Relaxed point defects in Zr5Ti7O24 (Pc)

Each is one defect in a periodic cell, named by the atoms that it adds and removes. Nearby atoms may have rearranged, and its site needn't be the most stable one. Unless it was free, the lattice is the bulk crystal's, which may come from another functional.

Mo in place of one Zr atom (MoO96Ti28Zr19, atomic moments summing to 1.9 μB), loosely relaxed in r2SCAN:
144
Lattice="-10.7032 0 0.0163 -5.3497 0 -10.0206 0 -14.3918 0" pbc="T T T"
Zr -10.681 -13.237 -10.003
O -12.423 -7.353 -9.829
O -7.063 -7.343 -9.836
O -15.104 -7.035 -9.829
O -9.758 -7.027 -9.832
O -14.921 -11.88 -9.428
O -9.497 -11.782 -9.354
O -12.234 -2.448 -9.383
O -6.88 -2.439 -9.382
O -11.38 -9.521 -9.224
O -6.04 -9.531 -9.246
O -14.049 -4.858 -9.208
O -8.7 -4.845 -9.221
O -12.176 -12.017 -8.972
O -6.806 -12 -8.976
O -14.833 -2.363 -8.938
O -9.481 -2.341 -8.947
O -13.971 -9.595 -8.76
O -8.623 -9.519 -8.755
O -11.283 -4.755 -8.731
O -5.931 -4.755 -8.744
O -8.49 -0.077 -8.44
O -11.148 -14.268 -8.274
O -5.753 -14.257 -8.296
O -13.786 -0.15 -8.349
Ti -12.739 -8.351 -8.168
Ti -7.361 -8.315 -8.162
Ti -10.06 -6.021 -8.157
Ti -4.709 -6.023 -8.176
Zr -4.975 -10.758 -7.841
Zr -10.315 -10.696 -7.792
Zr -13.013 -3.612 -7.83
Zr -7.664 -3.612 -7.823
Ti -7.448 -13.176 -7.563
Ti -12.782 -13.183 -7.55
Ti -10.102 -1.199 -7.479
Ti -4.747 -1.21 -7.514
O -11.067 -7.35 -7.324
O -5.711 -7.349 -7.329
O -13.744 -7.028 -7.329
O -8.39 -7.005 -7.329
O -13.988 -11.911 -6.918
O -8.614 -11.894 -6.9
O -11.35 -2.397 -6.82
O -5.998 -2.418 -6.837
O -12.134 -9.509 -6.72
O -6.783 -9.511 -6.727
O -9.471 -4.864 -6.703
O -4.129 -4.893 -6.71
O -11.366 -11.954 -6.457
O -6.008 -11.97 -6.467
O -14.101 -2.415 -6.457
O -8.739 -2.373 -6.472
O -4.184 -9.608 -6.261
O -6.875 -4.772 -6.252
O -9.525 -9.578 -6.226
O -12.228 -4.77 -6.245
O -12.408 -14.055 -5.889
O -7.054 -14.088 -5.943
O -9.767 -0.118 -5.869
O -4.417 -0.141 -5.87
Ti -5.42 -8.361 -5.671
Ti -10.784 -8.335 -5.652
Ti -13.45 -6.034 -5.662
Ti -8.095 -6.031 -5.654
Zr -13.185 -10.779 -5.346
Zr -7.819 -10.767 -5.332
Zr -5.174 -3.655 -5.3
Zr -10.52 -3.649 -5.27
Ti -5.426 -13.183 -5.06
Ti -10.786 -13.169 -5.034
Zr -13.363 -1.156 -4.987
Zr -8.012 -1.139 -4.962
O -12.428 -7.358 -4.819
O -7.076 -7.361 -4.826
O -4.387 -7.066 -4.825
O -9.741 -7.044 -4.813
O -4.196 -11.951 -4.401
O -9.552 -11.932 -4.407
O -12.169 -2.602 -4.319
O -6.823 -2.6 -4.327
O -11.374 -9.533 -4.22
O -6.02 -9.547 -4.226
O -8.708 -4.861 -4.208
O -3.352 -4.883 -4.218
O -6.794 -12.053 -3.971
O -12.157 -12.029 -3.952
O -9.484 -2.374 -3.903
O -4.117 -2.405 -3.922
O -3.255 -9.635 -3.76
O -8.599 -9.625 -3.74
O -11.291 -4.855 -3.722
O -5.941 -4.858 -3.734
O -5.851 -14.346 -3.454
O -11.186 -14.313 -3.419
O -3.144 -0.117 -3.269
Ti -7.374 -8.362 -3.161
Ti -2.03 -8.371 -3.177
Ti -4.689 -6.07 -3.164
O -8.52 -0.097 -3.243
Ti -10.038 -6.065 -3.143
Zr -10.325 -10.768 -2.839
Zr -4.972 -10.773 -2.844
Zr -7.653 -3.674 -2.762
Zr -2.296 -3.69 -2.786
Ti -7.415 -13.182 -2.497
Ti -2.06 -13.181 -2.514
Ti -10.13 -1.186 -2.495
Ti -4.785 -1.225 -2.55
O -11.062 -7.385 -2.317
O -5.713 -7.386 -2.322
O -3.027 -7.052 -2.311
O -8.381 -7.04 -2.306
O -8.618 -11.929 -1.897
O -5.961 -2.493 -1.865
O -3.287 -11.958 -1.846
O -11.318 -2.466 -1.847
O -6.79 -9.527 -1.706
O -1.438 -9.535 -1.725
O -9.448 -4.867 -1.697
O -4.106 -4.892 -1.706
O -11.335 -12.051 -1.533
O -6.037 -12.017 -1.502
O -8.707 -2.381 -1.421
O -3.348 -2.448 -1.426
O -4.196 -9.612 -1.257
O -9.547 -9.617 -1.244
O -6.853 -4.802 -1.201
O -1.499 -4.805 -1.213
O -7.109 -14.251 -0.865
O -4.386 -0.323 -0.918
O -1.754 -14.222 -0.841
O -9.788 -0.272 -0.789
Ti -10.772 -8.362 -0.65
Ti -5.423 -8.356 -0.649
Ti -8.107 -6.049 -0.631
Ti -2.76 -6.046 -0.643
Zr -7.853 -10.756 -0.322
Zr -2.512 -10.7 -0.29
Zr -10.507 -3.611 -0.305
Zr -5.152 -3.624 -0.311
Mo -0.119 -13.241 -0.001
Ti -8.114 -1.186 0.009
Ti -2.769 -1.231 -0.028

Mo in place of one Zr atom (MoO96Ti28Zr19, charge -2, atomic moments summing to 1.9 μB), loosely relaxed in r2SCAN:
144
Lattice="-10.7032 0 0.0163 -5.3497 0 -10.0206 0 -14.3918 0" pbc="T T T"
Mo -5.549 -13.251 -9.995
O -12.421 -7.343 -9.827
O -7.066 -7.327 -9.847
O -15.102 -7.026 -9.838
O -9.761 -7.028 -9.834
O -14.831 -11.873 -9.401
O -9.456 -11.812 -9.366
O -12.223 -2.435 -9.403
O -6.863 -2.439 -9.382
O -11.345 -9.496 -9.201
O -5.986 -9.458 -9.218
O -14.024 -4.873 -9.198
O -8.681 -4.862 -9.21
O -12.119 -11.992 -8.94
O -6.742 -11.862 -8.94
O -14.811 -2.384 -8.928
O -9.48 -2.377 -8.939
O -13.955 -9.581 -8.76
O -8.596 -9.527 -8.777
O -5.917 -4.749 -8.751
O -11.274 -4.746 -8.744
O -8.509 -0.133 -8.437
O -11.145 -14.262 -8.277
O -13.78 -0.157 -8.342
O -5.747 -14.237 -8.186
Ti -12.719 -8.347 -8.168
Ti -7.347 -8.32 -8.169
Ti -10.055 -6.015 -8.163
Ti -4.7 -6.019 -8.181
Zr -4.953 -10.792 -7.887
Zr -13.002 -3.583 -7.855
Zr -10.291 -10.722 -7.794
Zr -7.653 -3.611 -7.824
Ti -12.778 -13.175 -7.555
Ti -7.386 -13.185 -7.615
Ti -10.088 -1.198 -7.501
Ti -4.731 -1.204 -7.501
O -11.067 -7.338 -7.32
O -5.71 -7.332 -7.328
O -13.741 -7.03 -7.332
O -8.389 -7.004 -7.336
O -13.985 -11.923 -6.895
O -8.646 -11.86 -6.909
O -11.34 -2.402 -6.828
O -5.992 -2.433 -6.835
O -12.151 -9.498 -6.702
O -6.815 -9.477 -6.703
O -9.484 -4.871 -6.699
O -4.145 -4.905 -6.699
O -11.368 -11.956 -6.452
O -8.735 -2.381 -6.471
O -6.017 -11.942 -6.443
O -14.088 -2.423 -6.446
O -4.194 -9.614 -6.263
O -12.236 -4.767 -6.259
O -6.879 -4.774 -6.256
O -9.535 -9.571 -6.236
O -12.406 -14.061 -5.905
O -7.059 -14.073 -5.894
O -9.773 -0.132 -5.87
O -4.403 -0.169 -5.816
Ti -5.422 -8.37 -5.679
Ti -10.79 -8.341 -5.656
Ti -13.451 -6.023 -5.672
Ti -8.095 -6.044 -5.663
Zr -7.829 -10.802 -5.371
Zr -13.194 -10.778 -5.34
Zr -5.169 -3.656 -5.301
Zr -10.51 -3.643 -5.268
Ti -5.452 -13.191 -5.071
Ti -10.787 -13.176 -5.043
Zr -13.354 -1.151 -4.981
Zr -8.019 -1.141 -4.966
O -12.432 -7.355 -4.823
O -7.078 -7.35 -4.822
O -4.39 -7.069 -4.826
O -9.743 -7.05 -4.819
O -9.555 -11.949 -4.4
O -4.193 -11.947 -4.397
O -12.163 -2.612 -4.324
O -6.814 -2.596 -4.334
O -11.365 -9.524 -4.21
O -5.99 -9.513 -4.196
O -8.702 -4.872 -4.209
O -3.344 -4.889 -4.216
O -12.158 -12.031 -3.963
O -6.783 -12.029 -3.943
O -9.472 -2.396 -3.891
O -4.105 -2.419 -3.914
O -8.593 -9.635 -3.752
O -3.248 -9.636 -3.756
O -11.286 -4.861 -3.733
O -5.94 -4.855 -3.739
O -11.203 -14.322 -3.437
O -5.867 -14.34 -3.42
O -3.16 -0.128 -3.268
Ti -7.382 -8.388 -3.163
Ti -2.028 -8.361 -3.184
Ti -4.696 -6.081 -3.172
O -8.533 -0.093 -3.247
Ti -10.032 -6.066 -3.149
Zr -4.979 -10.79 -2.859
Zr -10.337 -10.781 -2.836
Zr -7.663 -3.667 -2.779
Zr -2.3 -3.686 -2.781
Ti -4.78 -1.225 -2.557
Ti -7.421 -13.179 -2.498
Ti -2.063 -13.185 -2.528
Ti -10.125 -1.167 -2.47
O -11.073 -7.373 -2.33
O -5.718 -7.375 -2.316
O -3.035 -7.053 -2.319
O -8.388 -7.046 -2.308
O -3.314 -11.969 -1.854
O -8.643 -11.928 -1.906
O -11.328 -2.491 -1.863
O -5.974 -2.493 -1.883
O -6.822 -9.508 -1.68
O -1.451 -9.513 -1.713
O -9.459 -4.877 -1.694
O -4.12 -4.9 -1.705
O -11.397 -12.03 -1.535
O -6.062 -12.003 -1.483
O -3.364 -2.463 -1.417
O -8.711 -2.41 -1.418
O -9.563 -9.616 -1.254
O -4.211 -9.622 -1.264
O -6.862 -4.797 -1.213
O -1.506 -4.807 -1.216
O -1.789 -14.269 -0.902
O -7.127 -14.226 -0.853
O -4.411 -0.346 -0.906
O -9.792 -0.318 -0.814
Ti -5.432 -8.365 -0.651
Ti -10.77 -8.349 -0.654
Ti -8.107 -6.048 -0.641
Ti -2.772 -6.044 -0.645
Zr -7.876 -10.785 -0.298
Zr -2.508 -10.708 -0.322
Zr -10.506 -3.595 -0.318
Zr -5.156 -3.606 -0.329
Zr -5.334 -13.238 0.006
Ti -8.151 -1.172 -0.005
Ti -2.769 -1.225 -0.014

Mo in place of one Zr atom (MoO96Ti28Zr19, charge -1, atomic moments summing to 2.8 μB), loosely relaxed in r2SCAN:
144
Lattice="-10.7032 0 0.0163 -5.3497 0 -10.0206 0 -14.3918 0" pbc="T T T"
Mo -5.51 -13.254 -10.018
Zr -10.673 -13.239 -10.006
O -12.424 -7.35 -9.829
O -7.069 -7.34 -9.838
O -15.106 -7.032 -9.831
O -9.764 -7.025 -9.832
O -14.846 -11.865 -9.4
O -9.48 -11.787 -9.352
O -12.233 -2.446 -9.395
O -6.875 -2.441 -9.382
O -11.375 -9.516 -9.218
O -6.033 -9.512 -9.241
O -14.039 -4.864 -9.203
O -8.696 -4.849 -9.216
O -12.133 -12.003 -8.952
O -6.78 -11.948 -8.947
O -14.826 -2.372 -8.931
O -9.484 -2.349 -8.945
O -13.973 -9.575 -8.754
O -8.621 -9.517 -8.753
O -11.28 -4.752 -8.734
O -5.926 -4.752 -8.747
O -8.491 -0.072 -8.448
O -11.15 -14.272 -8.281
O -13.791 -0.151 -8.348
O -5.777 -14.247 -8.243
Ti -12.73 -8.342 -8.166
Ti -7.353 -8.314 -8.158
Ti -10.059 -6.015 -8.159
Ti -4.706 -6.017 -8.179
Zr -4.954 -10.791 -7.875
Zr -10.311 -10.702 -7.79
Zr -13.013 -3.591 -7.842
Zr -7.656 -3.609 -7.826
Ti -12.785 -13.18 -7.557
Ti -7.427 -13.173 -7.567
Ti -10.1 -1.2 -7.489
Ti -4.747 -1.193 -7.516
O -11.065 -7.346 -7.321
O -5.709 -7.346 -7.331
O -13.742 -7.026 -7.328
O -8.389 -7.002 -7.331
O -13.978 -11.915 -6.892
O -8.613 -11.891 -6.899
O -11.348 -2.396 -6.822
O -5.998 -2.418 -6.834
O -12.135 -9.509 -6.718
O -6.798 -9.498 -6.715
O -9.475 -4.866 -6.699
O -4.134 -4.894 -6.706
O -11.359 -11.958 -6.458
O -6.004 -11.961 -6.456
O -8.737 -2.375 -6.477
O -14.1 -2.415 -6.449
O -4.187 -9.614 -6.262
O -12.233 -4.766 -6.252
O -6.875 -4.773 -6.255
O -9.53 -9.581 -6.223
O -12.407 -14.062 -5.904
O -7.069 -14.071 -5.925
O -9.77 -0.122 -5.877
O -4.419 -0.14 -5.854
Ti -5.417 -8.37 -5.676
Ti -10.787 -8.339 -5.651
Ti -13.449 -6.027 -5.663
Ti -8.092 -6.035 -5.654
Zr -13.189 -10.772 -5.341
Zr -7.82 -10.771 -5.335
Zr -10.517 -3.645 -5.267
Zr -5.172 -3.647 -5.307
Ti -5.432 -13.178 -5.057
Ti -10.789 -13.174 -5.037
Zr -13.36 -1.15 -4.983
Zr -8.016 -1.142 -4.968
O -12.429 -7.36 -4.822
O -7.077 -7.361 -4.825
O -4.389 -7.067 -4.828
O -9.74 -7.049 -4.816
O -9.559 -11.935 -4.404
O -4.201 -11.949 -4.387
O -12.17 -2.608 -4.324
O -6.821 -2.599 -4.33
O -11.376 -9.535 -4.217
O -6.016 -9.544 -4.22
O -8.704 -4.87 -4.207
O -3.347 -4.885 -4.215
O -12.17 -12.032 -3.969
O -6.798 -12.048 -3.965
O -9.472 -2.386 -3.904
O -4.115 -2.409 -3.923
O -3.258 -9.631 -3.755
O -8.599 -9.628 -3.74
O -11.288 -4.861 -3.729
O -5.938 -4.857 -3.74
O -11.2 -14.32 -3.439
O -5.857 -14.344 -3.446
O -8.521 -0.094 -3.256
O -3.157 -0.12 -3.274
Ti -7.373 -8.372 -3.157
Ti -2.028 -8.369 -3.176
Ti -4.69 -6.069 -3.168
Ti -10.036 -6.069 -3.145
Zr -10.331 -10.779 -2.826
Zr -4.975 -10.773 -2.835
Zr -7.656 -3.672 -2.768
Zr -2.291 -3.685 -2.776
Ti -4.781 -1.223 -2.555
Ti -7.419 -13.181 -2.494
Ti -2.061 -13.175 -2.521
Ti -10.124 -1.165 -2.482
O -11.067 -7.384 -2.321
O -5.713 -7.385 -2.322
O -3.029 -7.053 -2.313
O -8.383 -7.045 -2.307
O -8.62 -11.924 -1.899
O -11.321 -2.493 -1.862
O -5.965 -2.493 -1.875
O -3.29 -11.954 -1.84
O -6.794 -9.529 -1.7
O -1.44 -9.535 -1.723
O -9.455 -4.879 -1.695
O -4.113 -4.894 -1.705
O -11.349 -12.062 -1.556
O -6.034 -12.022 -1.5
O -3.354 -2.453 -1.427
O -8.707 -2.414 -1.417
O -4.196 -9.61 -1.251
O -9.551 -9.611 -1.246
O -6.856 -4.804 -1.206
O -1.5 -4.813 -1.212
O -1.773 -14.267 -0.889
O -7.107 -14.239 -0.861
O -4.396 -0.332 -0.916
O -9.773 -0.308 -0.819
Ti -10.772 -8.359 -0.649
Ti -5.431 -8.358 -0.649
Ti -8.111 -6.046 -0.634
Ti -2.768 -6.045 -0.644
Zr -7.875 -10.775 -0.293
Zr -2.505 -10.697 -0.281
Zr -10.507 -3.594 -0.317
Zr -5.159 -3.611 -0.314
Ti -8.137 -1.174 -0.009
Ti -2.763 -1.225 -0.031

Mo in place of one Zr atom (MoO96Ti28Zr19, charge +1, atomic moments summing to 0.9 μB), loosely relaxed in r2SCAN:
144
Lattice="-10.7032 0 0.0163 -5.3497 0 -10.0206 0 -14.3918 0" pbc="T T T"
Zr -10.67 -13.239 -9.996
Ti -13.43 -1.192 -10.001
O -12.422 -7.355 -9.826
O -7.058 -7.35 -9.834
O -15.101 -7.037 -9.823
O -9.753 -7.026 -9.831
O -14.911 -11.926 -9.44
O -12.228 -2.45 -9.377
O -6.891 -2.449 -9.389
O -9.496 -11.777 -9.34
O -11.386 -9.526 -9.229
O -6.039 -9.541 -9.242
O -14.055 -4.849 -9.21
O -8.705 -4.845 -9.226
O -12.175 -12.02 -8.974
O -6.795 -12.007 -8.973
O -14.845 -2.335 -8.96
O -9.485 -2.339 -8.949
O -13.969 -9.615 -8.759
O -8.629 -9.513 -8.744
O -11.284 -4.758 -8.731
O -5.936 -4.755 -8.74
O -8.514 -0.06 -8.455
O -5.805 -14.272 -8.443
O -13.802 -0.133 -8.358
O -11.161 -14.272 -8.274
Ti -12.744 -8.356 -8.164
Ti -7.36 -8.309 -8.157
Ti -10.061 -6.027 -8.156
Ti -4.711 -6.022 -8.172
Zr -10.322 -10.684 -7.782
Zr -4.976 -10.729 -7.81
Zr -13.006 -3.631 -7.826
Zr -7.676 -3.616 -7.828
Ti -7.483 -13.153 -7.566
Ti -12.781 -13.177 -7.546
Ti -10.107 -1.198 -7.478
Ti -4.75 -1.209 -7.512
O -11.069 -7.355 -7.323
O -5.712 -7.35 -7.323
O -13.746 -7.029 -7.325
O -8.389 -7.003 -7.325
O -13.99 -11.901 -6.927
O -8.627 -11.887 -6.887
O -11.357 -2.396 -6.819
O -5.997 -2.403 -6.849
O -12.132 -9.511 -6.717
O -6.769 -9.524 -6.733
O -9.472 -4.865 -6.704
O -4.124 -4.885 -6.711
O -6.007 -11.982 -6.483
O -14.115 -2.398 -6.492
O -8.741 -2.37 -6.476
O -11.373 -11.948 -6.44
O -6.877 -4.766 -6.251
O -9.52 -9.572 -6.217
O -4.177 -9.604 -6.248
O -12.227 -4.773 -6.242
O -7.038 -14.108 -5.988
O -12.413 -14.047 -5.879
O -9.766 -0.112 -5.869
O -4.419 -0.126 -5.916
Ti -5.422 -8.356 -5.661
Ti -13.451 -6.041 -5.656
Ti -10.784 -8.332 -5.646
Ti -8.097 -6.025 -5.65
Zr -13.176 -10.789 -5.335
Zr -7.826 -10.755 -5.318
Zr -10.527 -3.654 -5.278
Zr -5.186 -3.662 -5.293
Ti -5.431 -13.177 -5.065
Ti -10.786 -13.168 -5.022
Zr -13.364 -1.165 -5.003
Zr -8.005 -1.133 -4.972
O -12.428 -7.363 -4.812
O -7.079 -7.367 -4.825
O -4.387 -7.064 -4.822
O -9.742 -7.039 -4.808
O -4.192 -11.956 -4.403
O -9.554 -11.928 -4.398
O -12.173 -2.599 -4.32
O -6.831 -2.603 -4.332
O -6.029 -9.553 -4.227
O -11.37 -9.54 -4.216
O -8.712 -4.856 -4.207
O -3.359 -4.879 -4.22
O -6.799 -12.063 -3.984
O -12.14 -12.029 -3.903
O -9.493 -2.37 -3.911
O -4.126 -2.396 -3.941
O -3.251 -9.642 -3.753
O -8.612 -9.626 -3.721
O -11.294 -4.852 -3.72
O -5.947 -4.86 -3.73
O -5.855 -14.351 -3.476
O -11.179 -14.314 -3.405
O -3.154 -0.115 -3.293
Ti -7.376 -8.356 -3.156
Ti -2.025 -8.378 -3.167
Ti -4.689 -6.069 -3.158
O -8.517 -0.098 -3.247
Ti -10.041 -6.061 -3.137
Zr -10.319 -10.764 -2.831
Zr -4.965 -10.773 -2.841
Zr -7.651 -3.669 -2.759
Zr -2.3 -3.691 -2.791
Ti -4.793 -1.231 -2.555
Ti -7.409 -13.188 -2.5
Ti -2.087 -13.213 -2.503
Ti -10.129 -1.21 -2.523
O -11.058 -7.391 -2.309
O -5.715 -7.386 -2.319
O -3.025 -7.055 -2.308
O -8.382 -7.038 -2.301
O -8.619 -11.934 -1.893
O -5.961 -2.495 -1.865
O -3.282 -11.969 -1.83
O -11.31 -2.457 -1.84
O -1.422 -9.558 -1.725
O -6.779 -9.53 -1.711
O -9.441 -4.856 -1.698
O -4.099 -4.891 -1.708
O -6.029 -12.024 -1.504
O -11.354 -12.076 -1.43
O -3.347 -2.443 -1.437
O -8.708 -2.349 -1.422
O -4.19 -9.613 -1.255
O -9.542 -9.634 -1.228
O -6.851 -4.8 -1.198
O -1.497 -4.803 -1.216
O -7.094 -14.259 -0.87
O -1.73 -14.248 -0.855
O -4.377 -0.314 -0.935
O -9.759 -0.184 -0.797
Ti -10.766 -8.364 -0.644
Ti -5.418 -8.353 -0.646
Ti -8.104 -6.048 -0.626
Ti -2.753 -6.049 -0.643
Zr -7.819 -10.747 -0.332
Zr -2.52 -10.69 -0.272
Zr -10.51 -3.618 -0.299
Zr -5.145 -3.628 -0.312
Mo -0.072 -13.242 -0.003
Ti -2.772 -1.231 -0.031

Mo in place of one Zr atom (MoO96Ti28Zr19, charge +2), loosely relaxed in HSE06:
144
Lattice="-10.7032 0 0.0163 -5.3497 0 -10.0206 0 -14.3918 0" pbc="T T T"
Mo -5.433 -13.252 -10.018
Zr -10.702 -13.238 -10.005
Ti -13.405 -1.227 -9.994
O -12.434 -7.354 -9.808
O -7.067 -7.362 -9.817
O -15.111 -7.038 -9.804
O -9.759 -7.025 -9.822
O -14.996 -12.009 -9.408
O -12.247 -2.462 -9.374
O -6.919 -2.449 -9.395
O -9.55 -11.753 -9.344
O -11.391 -9.517 -9.219
O -6.038 -9.55 -9.213
O -14.05 -4.85 -9.191
O -8.695 -4.858 -9.213
O -6.88 -12.078 -9.071
O -12.231 -12.046 -9.018
O -14.89 -2.275 -9.03
O -9.505 -2.325 -8.986
O -13.959 -9.632 -8.752
O -8.624 -9.507 -8.722
O -11.263 -4.758 -8.722
O -5.919 -4.751 -8.737
O -5.772 -14.214 -8.469
O -8.501 -0.064 -8.464
O -13.79 -0.123 -8.387
O -11.153 -14.276 -8.276
Ti -4.709 -6.011 -8.154
Ti -12.748 -8.359 -8.147
Ti -7.364 -8.306 -8.139
Ti -10.055 -6.033 -8.144
Zr -10.322 -10.67 -7.768
Zr -12.973 -3.676 -7.801
Zr -7.664 -3.621 -7.835
Zr -4.965 -10.667 -7.744
Ti -12.791 -13.18 -7.557
Ti -7.5 -13.151 -7.58
Ti -10.101 -1.203 -7.486
Ti -4.702 -1.247 -7.496
O -11.061 -7.355 -7.314
O -5.704 -7.343 -7.305
O -13.737 -7.029 -7.308
O -8.381 -7.001 -7.31
O -13.971 -11.878 -6.93
O -8.61 -11.872 -6.894
O -5.94 -2.419 -6.854
O -11.306 -2.435 -6.83
O -12.129 -9.501 -6.702
O -6.752 -9.519 -6.718
O -9.469 -4.875 -6.691
O -4.109 -4.875 -6.7
O -14.051 -2.346 -6.561
O -11.363 -11.958 -6.462
O -5.993 -11.997 -6.533
O -8.691 -2.341 -6.529
O -9.528 -9.564 -6.2
O -4.178 -9.576 -6.22
O -12.226 -4.798 -6.224
O -6.886 -4.77 -6.242
O -7.032 -14.112 -6.017
O -12.412 -14.051 -5.896
O -9.764 -0.111 -5.878
O -4.413 -0.12 -5.93
Ti -10.781 -8.326 -5.63
Ti -5.437 -8.33 -5.632
Ti -13.456 -6.059 -5.63
Ti -8.103 -6.011 -5.634
Zr -13.165 -10.794 -5.329
Zr -7.833 -10.75 -5.306
Zr -10.542 -3.687 -5.276
Zr -5.201 -3.69 -5.261
Ti -5.437 -13.174 -5.089
Ti -10.784 -13.171 -5.041
Zr -13.368 -1.147 -4.992
Zr -7.997 -1.128 -4.997
O -12.441 -7.368 -4.793
O -7.091 -7.367 -4.813
O -4.399 -7.054 -4.804
O -9.757 -7.033 -4.789
O -9.57 -11.923 -4.4
O -4.216 -11.947 -4.418
O -12.199 -2.62 -4.334
O -6.857 -2.625 -4.334
O -11.359 -9.527 -4.195
O -6.029 -9.539 -4.208
O -8.714 -4.863 -4.187
O -3.367 -4.885 -4.206
O -6.821 -12.084 -4.02
O -9.523 -2.352 -3.97
O -4.15 -2.371 -3.981
O -12.145 -12.042 -3.919
O -8.601 -9.626 -3.705
O -3.229 -9.65 -3.741
O -11.286 -4.858 -3.701
O -5.94 -4.868 -3.706
O -5.847 -14.356 -3.495
O -11.181 -14.335 -3.431
O -8.512 -0.098 -3.266
O -3.147 -0.107 -3.286
Ti -2.018 -8.396 -3.142
Ti -7.382 -8.348 -3.145
Ti -10.045 -6.066 -3.115
Ti -4.687 -6.076 -3.127
Zr -10.306 -10.767 -2.831
Zr -4.951 -10.77 -2.847
Zr -2.296 -3.699 -2.789
Zr -7.639 -3.678 -2.743
Ti -10.123 -1.241 -2.601
Ti -4.796 -1.221 -2.563
Ti -7.414 -13.189 -2.509
Ti -2.089 -13.205 -2.508
O -11.045 -7.4 -2.282
O -5.711 -7.386 -2.305
O -3.015 -7.06 -2.296
O -8.375 -7.035 -2.284
O -8.584 -11.918 -1.882
O -11.285 -2.458 -1.853
O -5.937 -2.508 -1.868
O -3.252 -11.95 -1.837
O -1.417 -9.566 -1.702
O -6.782 -9.512 -1.693
O -9.437 -4.852 -1.682
O -4.094 -4.903 -1.692
O -11.303 -12.141 -1.467
O -6.008 -12.039 -1.549
O -3.332 -2.428 -1.467
O -8.699 -2.293 -1.463
O -9.551 -9.647 -1.207
O -4.208 -9.606 -1.248
O -6.859 -4.801 -1.181
O -1.506 -4.803 -1.208
O -7.123 -14.267 -0.883
O -4.395 -0.311 -0.945
O -9.834 -0.062 -0.853
O -1.75 -14.225 -0.837
Ti -10.762 -8.375 -0.619
Ti -5.415 -8.348 -0.63
Ti -2.742 -6.056 -0.632
Ti -8.104 -6.049 -0.608
Zr -7.799 -10.713 -0.346
Zr -2.556 -10.676 -0.262
Zr -10.522 -3.618 -0.305
Zr -5.133 -3.641 -0.316
Ti -2.79 -1.236 -0.041
